Relaxed structures: amorphous As43Sb20Te30Se7

A learned potential made each cell by melting and quenching, and DFT then relaxed it at 0 K.

A cell of the glass, with its volume free (As42Sb20Se7Te29), relaxed in r2SCAN+rVV10:
98
Lattice="14.346 0 0 0 14.346 0 0 0 14.346" pbc="T T T"
As 11.011 14.135 0.033
Sb 5.091 0.636 0.182
Sb 2.589 5.877 0.226
Te 11.283 7.815 0.297
Sb 10.174 11.639 0.635
As 13.788 8.491 0.682
As 4.365 12.211 1.036
As 7.674 12.469 1.138
Se 2.246 13.172 1.512
Te 7.704 6.372 1.598
Te 3.058 8.882 1.56
Te 4.479 4.132 1.847
As 14.216 4.895 1.846
As 7.112 10.151 1.903
As 2.845 2.108 2.105
As 11.845 4.217 2.078
Sb 14.25 12.165 2.189
As 6.683 1.549 2.552
As 11.09 6.621 2.605
As 4.773 10.499 2.744
Se 14.131 0.951 2.938
As 8.027 13.857 3.182
Sb 11.549 1.148 3.27
As 8.475 3.008 3.439
Sb 13.621 6.927 3.518
Sb 0.887 3.23 3.715
As 2.644 7.5 3.772
Te 11.22 12.648 3.868
Sb 6.931 5.22 4.098
As 5.86 13.147 4.184
As 5.064 1.196 4.43
Sb 9.453 8.715 4.38
As 14.041 10.427 4.378
Se 4.827 7.619 4.81
As 10.235 4.793 5.006
As 1.544 9.127 5.335
As 8.649 1.518 5.37
Te 2.268 13.216 5.526
Te 7.109 9.971 5.567
Te 12.704 5.395 5.775
As 8.673 6.531 5.803
Sb 3.586 10.749 5.972
As 14.221 12.341 6.018
Te 12.115 1.708 6.067
Te 1.601 5.695 6.433
Te 11.191 9.558 6.434
As 6.482 1.412 6.5
As 6.16 13.246 6.628
Sb 10.855 13.363 6.658
As 8.293 11.975 6.766
As 9.892 3.101 6.893
Te 2.172 2.986 7.134
Sb 3.937 6.795 7.559
Te 4.803 4.052 7.83
As 0.113 10.954 8.141
Sb 11.033 7.053 8.161
Te 7.724 5.001 8.413
Sb 13.85 7.705 8.404
Te 2.673 10.631 8.64
Te 3.165 0.267 8.741
As 0.483 0.289 8.767
As 8.194 8.84 8.846
Te 9.228 0.477 8.869
As 8.523 11.326 9.176
As 11.748 0.258 9.442
Te 11.594 4.213 9.476
As 0.079 5.551 9.891
Te 6.149 12.096 9.858
As 0.164 12.507 10.079
Se 10.045 8.272 10.289
Te 2.439 6.66 10.399
Te 6.02 8.596 10.394
Se 0.259 1.911 10.561
Sb 9.036 3.734 10.563
As 3.538 1.931 10.773
As 13.466 8.939 10.786
As 12.084 12.522 10.752
Te 6.15 1.735 10.871
Sb 6.035 5.825 11.31
As 12.369 1.635 11.446
As 1.488 8.918 11.526
As 13.066 6.619 11.685
As 8.575 5.781 12.314
Te 8.985 10.815 12.525
Sb 6.877 13.351 12.616
Te 2.835 0.195 12.683
As 12.855 13.822 12.753
Se 1.798 4.056 12.852
Te 9.1 0.917 12.99
Te 4.516 10.9 13.073
As 0.587 7.302 13.175
Te 5.472 3.239 13.428
Se 4.671 6.979 13.352
Sb 6.791 9.245 13.67
Te 11.438 3.91 13.909
Te 13.837 10.898 14.005
Sb 1.174 2.023 14.288
Sb 8.438 3.997 14.341

A cell of the glass, with its volume free (As44Sb20Se7Te31), relaxed in r2SCAN+rVV10:
102
Lattice="14.6806 0 0 0 14.6806 0 0 0 14.6806" pbc="T T T"
As 5.336 3.284 0.145
Se 5.448 11.239 0.468
As 6.669 0.18 0.558
Te 3.015 4.38 0.649
Te 3.916 8.277 0.567
As 2.587 0.216 0.72
As 6.842 5.192 0.674
As 10.794 9.402 0.691
Sb 10.109 14.324 0.785
Te 9.724 7.02 0.896
Sb 11.974 5.144 1.276
Sb 0.584 9.216 1.271
As 8.738 10.706 1.315
Sb 14.046 0.593 1.559
Te 14.538 6.47 1.84
As 5.647 1.835 2.139
As 2.515 11.624 2.059
Sb 5.962 12.983 2.309
Sb 5.072 6.419 2.374
Se 13.512 10.664 2.52
Se 10.113 12.352 2.466
Te 11.574 1.054 2.838
As 3.446 13.835 2.813
As 7.827 2.679 2.948
Se 6.684 8.302 3.324
Te 0.775 2.353 3.39
As 0.496 12.242 3.384
Sb 8.774 6.908 4.142
Sb 12.641 7.948 4.074
Se 10.185 9.135 4.114
As 2.541 9.082 4.202
Te 11.697 5.23 4.293
As 8.374 0.707 4.402
As 4.705 10.467 4.501
As 6.833 4.258 4.593
Te 4.305 3.609 4.656
As 1.289 10.911 5.332
Sb 13.598 1.932 5.432
As 4.437 1.142 5.611
As 9.766 2.346 5.717
Te 7.26 11.826 5.735
As 3.396 12.21 5.763
Te 0.356 14.291 6.242
As 6.791 0.97 6.289
Te 11.054 12.676 6.287
Te 3.151 7.712 6.353
Se 13.46 8.744 6.428
As 5.328 9.335 6.625
As 7.654 3.262 6.716
Sb 9.701 10.014 6.831
Te 14.66 5.531 6.883
As 0.792 3.052 6.989
Te 8.359 7.094 7.077
Te 11.141 7.507 7.564
Sb 13.448 12.409 7.682
As 3.734 10.843 7.819
As 3.358 4.252 7.912
Te 10.295 1.157 8.042
Te 3.937 1.69 8.16
Sb 7.529 13.163 8.186
Te 5.581 5.577 8.499
Sb 0.531 9.712 8.685
As 14.285 2.284 8.999
Te 5.025 12.571 9.329
As 0.852 0.164 9.424
Te 10.545 3.586 9.384
Sb 13.753 5.651 9.554
Te 9.234 11.197 9.625
As 6.519 3.382 9.664
As 13.283 13.894 9.915
Te 12.759 10.083 10.118
As 2.857 4.513 10.32
As 7.828 9.088 10.334
Te 1.146 7.434 10.413
As 1.581 11.603 10.395
As 8.466 4.554 10.749
As 0.528 3.654 10.782
Te 4.393 8.592 10.816
Te 7.668 0.524 11.3
Sb 4.487 0.732 11.357
As 14.028 12.044 11.404
As 4.786 3.393 11.556
Te 1.557 0.56 11.99
As 6.261 9.982 12.021
As 9.218 8.084 12.158
Sb 2.278 9.918 12.275
Sb 12.254 1.927 12.66
Sb 8.003 2.851 12.773
Te 12.292 5.493 12.763
As 10.533 10.031 12.949
As 6.391 6.107 13.114
Sb 3.669 6.347 13.22
Sb 0.094 6.606 13.205
As 4.056 12.21 13.44
Te 13.843 9.258 13.495
Te 8.664 11.815 13.592
As 7.255 8.376 13.696
Te 12.316 13.894 13.722
As 4.601 14.67 13.96
Se 10.233 2.734 14.142
Te 14.105 2.847 14.576
As 1.833 12.614 14.557

A cell of the glass, with its volume free (As42Sb20Se7Te29), relaxed in r2SCAN+rVV10:
98
Lattice="14.3512 0 0 0 14.3512 0 0 0 14.3512" pbc="T T T"
Sb 10.317 1.063 0.103
Te 6.068 13.406 0.18
As 11.085 5.372 0.599
Se 4.771 4.865 0.761
As 7.318 9.928 0.859
Sb 14.251 10.882 0.901
Te 8.176 2.429 1.267
As 7.721 6.222 1.292
Sb 4.591 1.186 1.407
As 3.681 8.562 1.36
Te 14.291 2.606 1.45
Sb 0.694 5.34 1.469
As 9.1 8.262 1.596
As 11.478 13.618 1.826
As 9.387 4.576 2.255
As 12.63 5.761 2.523
As 4.42 6.5 2.531
Sb 4.084 11.635 2.466
Te 1.028 12.767 2.664
As 12.443 8.257 2.803
As 6.439 10.285 3.15
Sb 12.105 2.779 3.318
Te 7.779 12.483 3.424
Sb 10.439 11.607 3.468
As 12.813 0.189 3.709
As 2.482 5.473 3.688
As 3.698 3.28 3.871
Se 0.208 8.443 3.857
Te 4.385 14.085 3.891
As 6.063 4.033 4.12
Te 8.642 7.977 4.2
As 11.191 7.613 4.887
Te 3.184 10.393 5.031
Sb 0.431 11.213 5.011
Sb 7.096 1.838 5.319
Te 13.959 3.573 5.285
Te 10.86 13.697 5.313
Sb 5.193 7.719 5.556
As 11.607 9.77 6.063
As 3.034 2.923 6.228
As 10.562 4.132 6.226
As 6.14 5.299 6.208
As 2.658 6.79 6.173
Te 0.863 13.896 6.296
As 12.176 2.28 6.742
As 9.258 10.214 6.745
Se 6.587 12.151 6.801
Sb 3.994 12.652 6.893
Te 5.038 1.464 7.214
As 13.289 6.56 7.212
As 8.62 3.009 7.327
As 3.936 4.95 7.28
Te 8.668 7.862 7.878
As 12.536 8.767 8.127
As 11.403 5.313 8.284
Te 5.978 8.342 8.266
Te 0.506 10.123 8.29
Te 13.444 13.25 8.298
As 0.676 3.961 8.63
As 9.679 11.706 8.695
Te 9.845 1.064 8.804
Te 2.222 7.875 8.765
As 12.674 3.244 9.01
Sb 6.997 11.577 9.297
Sb 7.644 4.461 9.397
As 0.149 6.263 9.361
Te 3.364 11.568 9.392
Se 2.588 0.803 9.7
Sb 4.878 3.608 10.041
As 10.534 9.912 10.167
Te 6.698 14.233 10.216
Sb 0.799 13.521 10.649
Sb 1.554 2.869 10.974
Sb 8.831 2.391 11.125
Se 11.026 14.117 11.082
Te 4.609 6.2 11.184
As 11.873 7.046 11.388
As 12.2 11.307 11.423
Se 10.803 4.125 11.464
Se 13.944 1.338 11.692
Te 8.704 9.586 11.998
Te 5.036 9.813 12.146
As 2.447 9.227 12.174
Sb 4.519 14.114 12.172
Te 13.372 9.05 12.304
Te 5.538 2.435 12.567
Te 13.716 5.523 12.684
Sb 9.212 13.282 12.738
Te 8.121 5.91 13.052
As 10.161 7.567 13.224
Sb 2.979 5.272 13.275
As 12.073 3.535 13.472
As 11.017 11.438 13.589
Te 2.123 11.455 13.566
As 2.062 7.699 14.103
As 5.674 8.301 14.242
Te 2.278 0.733 14.276
As 12.872 12.965 14.273

A cell of the glass, with its volume free (As44Sb20Se7Te31), relaxed in r2SCAN+rVV10:
102
Lattice="14.4781 0 0 0 14.4781 0 0 0 14.4781" pbc="T T T"
As 2.428 3.058 0.046
Te 2.124 10.239 0.108
Te 4.171 6.832 0.19
As 8.537 14.197 0.419
As 9.829 8.786 0.805
As 9.745 1.864 1.031
Te 0.209 6.644 1.05
As 6.434 10.537 0.988
As 14.377 12.936 1.151
Se 1.831 14.372 1.323
As 12.152 1.583 1.415
As 10.164 12.523 1.371
Sb 8.639 4.876 2.026
As 8.688 10.634 2.076
As 2.696 4.077 2.324
Te 5.587 12.673 2.262
Te 7.109 7.239 2.504
Sb 12.216 6.085 2.632
Sb 12.929 10.379 2.639
As 6.612 3.263 2.791
As 11.042 8.453 2.952
As 3.823 1.936 3.106
Sb 3.051 11.588 3.167
Te 0.371 3.359 3.334
As 12.345 0.192 3.439
Se 4.058 9.212 3.629
As 10.228 13.419 3.696
Sb 1.482 0.751 3.769
As 7.921 1.442 3.834
Sb 1.142 7.519 4.082
Se 0.234 9.93 4.514
Te 9.862 5.304 4.64
As 11.467 11.508 4.675
As 13.499 6.18 5.028
Te 5.959 0.24 5.128
Te 11.951 2.214 5.128
As 6.208 3.984 5.087
Te 4.278 5.738 5.098
Sb 7.298 11.518 5.218
Sb 7.59 7.072 5.3
As 5.615 9.415 5.407
As 4.41 2.348 5.491
Se 3.285 12.773 5.552
Te 9.197 9.435 5.95
Te 13.303 12.692 6.2
Sb 8.969 2.368 6.287
As 12.528 8.019 6.459
Sb 1.489 4.061 6.784
Te 1.884 7.503 6.939
Te 1.183 1.14 7.142
Se 9.517 14.326 7.065
As 2.426 11.158 7.186
Te 10.643 6.507 7.518
Sb 11.957 0.643 7.615
As 4.639 10.015 7.649
As 5.98 12.102 7.578
Sb 4.777 6.267 8.017
Te 6.644 2.304 8.195
Te 13.49 4.212 8.167
Sb 12.047 10.974 8.275
As 14.143 7.556 8.352
Te 7.33 4.969 8.565
Sb 8.155 8.812 8.703
As 3.062 12.845 9.039
Te 3.234 4.177 9.058
Te 10.516 2.673 9.424
Te 7.784 11.544 9.367
Te 14.36 9.98 9.483
As 1.51 1.43 9.692
As 0.828 13.515 9.997
As 13.763 2.497 10.226
Te 10.506 8.802 10.24
Te 11.873 12.93 10.343
Sb 8.48 0.836 10.373
Te 5.351 0.206 10.716
Se 3.585 11.154 10.703
Te 5.817 7.772 10.794
Sb 9.478 5.276 11.101
Se 2.041 7.606 11.429
As 13.142 5.97 11.574
As 0.417 4.189 11.693
As 4.778 4.097 11.808
Sb 10.104 11.203 11.837
As 8.381 3.037 12.128
As 3.977 1.807 12.406
As 1.506 13.793 12.391
Sb 4.49 12.726 12.632
As 14.048 0.922 12.725
Te 7.545 6.814 12.72
As 9.763 14.262 12.737
As 3.692 8.704 12.761
Sb 14.366 7.989 12.971
As 10.448 2.145 13.143
As 2.878 5.088 13.133
Te 7.017 11.423 13.074
Te 11.293 5.549 13.37
As 0.352 11.838 13.441
Te 11.766 9.984 13.833
As -0.001 3.099 13.897
Sb 6.51 4.035 13.852
Te 5.611 1.231 14.383
As 12.621 14.145 14.353

A cell of the glass, with its volume free (As42Sb20Se7Te29), relaxed in r2SCAN+rVV10:
98
Lattice="14.3178 0 0 0 14.3178 0 0 0 14.3178" pbc="T T T"
As 0.286 4.016 0.133
As 4.48 8.581 0.204
As 3.053 12.284 0.244
Sb 9.767 6.133 0.293
Te 8.095 9.335 0.374
As 3.586 5.275 0.486
Te 10.665 3.516 0.715
Sb 10.305 11.727 0.837
Te 14.145 10.787 0.856
As 4.932 10.865 1.032
As 4.332 14.28 0.966
Sb 6.074 4.457 1.12
As 2.419 3.221 1.173
Te 11.423 14.272 1.415
As 13.911 13.382 1.609
Te 11.891 7.246 1.858
Te 8.342 1.398 2.069
Se 1.835 8.473 2.142
As 6.743 13.601 2.103
As 7.723 7.555 2.347
Sb 13.089 4.253 2.377
Sb 3.446 6.507 2.894
As 3.295 0.116 3.21
As 3.745 10.367 3.218
Te 8.643 11.627 3.173
Te 14.224 1.63 3.355
As 2.097 12.275 3.43
Te 5.118 3.103 3.457
As 8.267 4.993 3.773
As 9.594 8.45 3.825
Te 1.342 4.982 3.975
As 6.115 8.165 4.171
Se 13.501 10.498 4.277
As 5.531 14.125 4.269
Sb 0.372 8.001 4.394
As 12.157 0.608 4.63
Sb 7.692 2.507 4.643
Te 5.655 11.551 4.845
As 10.082 6.224 4.972
Sb 10.741 12.278 5.204
As 6.55 5.965 5.34
Se 11.006 2.512 5.427
Se 2.582 8.868 5.592
As 7.985 9.092 5.656
Te 2.135 12.882 6.026
Sb 12.766 4.507 6.126
Te 8.579 13.586 6.455
As 8.433 6.905 6.718
As 3.753 2.366 6.8
As 3.121 4.801 6.834
Sb 13.487 10.533 6.851
Te 10.628 9.982 6.97
As 4.119 11.511 7.039
Te 12.938 13.497 7.023
Se 0.062 2.719 7.206
As 6.017 3.219 7.384
Te 13.903 7.331 7.493
As 9.299 3.445 8.028
Sb 2.315 7.994 8.048
Te 5.168 13.442 8.438
As 4.959 5.195 8.473
As 1.429 4.173 8.554
Te 11.36 5.009 8.558
As 10.735 1.63 8.991
Te 6.083 9.026 9.048
As 9.2 13.936 8.964
As 2.843 2.187 9.126
Sb 1.598 10.681 9.245
Sb 11.195 12.136 9.42
As 6.364 2.253 9.672
Sb 7.278 11.672 9.65
As 7.575 6.962 9.758
Sb 10.099 8.061 9.958
Sb 0.09 0.349 10.229
As 8.176 3.908 10.188
As 4.396 3.639 10.368
Te 13.78 9.577 10.794
Se 3.57 10.795 10.999
Sb 14.261 6.689 11.141
Te 2.814 6.813 11.201
Te 9.881 2.2 11.391
Se 0.25 2.655 11.446
Te 9.726 10.463 11.404
Te 11.95 13.981 11.539
Te 11.002 6.255 11.982
As 3.216 12.935 12.116
Te 6.66 6.38 12.221
As 0.717 12.949 12.2
Te 6.439 12.56 12.272
As 6.261 8.879 12.82
Sb 2.19 8.936 12.989
Sb 3.439 1.761 13.431
Te 6.199 2.549 13.394
As 13.484 1.987 13.488
Te 8.771 13.463 13.451
As 0.248 7.155 13.753
Sb 12.545 8.886 13.798
As 0.823 0.229 14.092

A cell of the glass, with its volume free (As44Sb20Se7Te31), relaxed in r2SCAN+rVV10:
102
Lattice="14.6388 0 0 0 14.6388 0 0 0 14.6388" pbc="T T T"
Te 14.112 1.345 0.067
As 14.378 5.495 0.128
Sb 7.452 10.023 0.187
As 10.525 4.139 0.398
As 7.11 6.477 0.499
Te 3.704 8.364 0.502
As 5.403 4.652 0.821
As 13.408 9.028 0.775
Sb 12.405 13.892 0.972
Te 10.076 0.641 1.581
As 12.779 6.768 1.57
As 6.021 8.368 1.78
Te 9.47 8.432 1.775
Se 7.681 12.034 1.873
Te 3.228 2.245 2.046
Se 6.921 3.127 1.972
Sb 5.156 12.87 1.998
As 2.583 6.544 2.089
Te 11.642 10.23 2.284
As 1.895 13.572 2.615
As 10.257 4.628 2.8
As 4.776 5.788 2.913
Sb 14.344 12.019 3.092
As 7.863 4.886 3.306
Sb 0.731 1.272 3.384
Te 3.995 10.594 3.381
Sb 11.01 2.236 3.768
As 3.796 3.83 4.024
Te 14.115 4.283 4.129
Te 2.233 7.577 4.499
Te 13.079 14.086 4.538
Sb 7.049 10.826 4.689
Te 8.582 1.448 4.908
Te 6.005 13.653 4.856
As 10.678 7.067 5.007
Te 9.928 10.854 5.277
Se 2.425 1.248 5.441
Te 7.161 7.656 5.437
Te 0.486 10.578 5.434
As 7.779 3.838 5.573
Sb 1.769 4.954 5.562
As 12.948 7.858 5.702
As 5.414 2.958 5.798
Sb 3.717 12.178 5.76
As 10.867 4.793 6.077
As 10.551 13.113 6.465
Sb 13.287 5.533 6.994
As 9.327 7.903 6.973
As 14.512 12.589 6.961
As 5.719 10.843 7.063
As 5.302 8.392 7.226
Te 4.748 4.818 7.446
Sb 1.226 0.641 7.666
As 12.23 8.796 7.921
As 12.24 11.961 7.974
Te 8.337 13.4 7.994
As 9.742 5.722 8.097
Te 11.66 1.616 8.231
Te 1.588 7.296 8.322
Te 3.939 0.097 8.398
Te 0.836 3.304 8.647
As 7.858 10.562 8.809
Se 0.924 11.514 8.901
As 7.763 2.424 9.029
Se 6.718 8.108 9.136
As 11.766 6.638 9.177
Sb 14.485 9.177 9.501
As 12.166 13.987 9.457
As 4.234 10.727 9.73
As 7.38 4.715 10.007
As 9.86 1.915 10.132
Sb 3.599 3.831 10.127
Te 10.197 10.687 10.275
Sb 3.395 7.032 10.55
Sb 9.539 13.631 10.566
Sb 3.641 13.195 10.74
As 6.465 10.777 10.83
Te 14.479 14.269 10.764
As 6.329 13.282 10.979
As 6.631 1.575 11.099
Sb 14.567 2.428 11.248
As 9.403 4.766 11.475
As 5.781 3.807 11.673
Te 2.822 9.624 11.704
Te 8.997 7.378 11.784
As 13.539 7.587 11.909
Te 2.543 1.975 12.158
Se 1.949 5.722 12.269
Sb 13.136 11.368 12.253
Te 12.613 5.182 12.717
Te 6.387 7.376 12.765
Sb 8.514 1.458 13.066
As 12.095 9.088 13.299
Te 10.985 12.797 13.419
As 6.749 13.011 13.386
As 0.788 7.414 13.537
As 8.406 4.056 13.677
Se 4.849 11.689 14.058
Te 0.526 11.609 14.239
Te 6.06 0.726 14.363
As 10.949 6.574 14.518
Sb 1.691 14.183 14.632
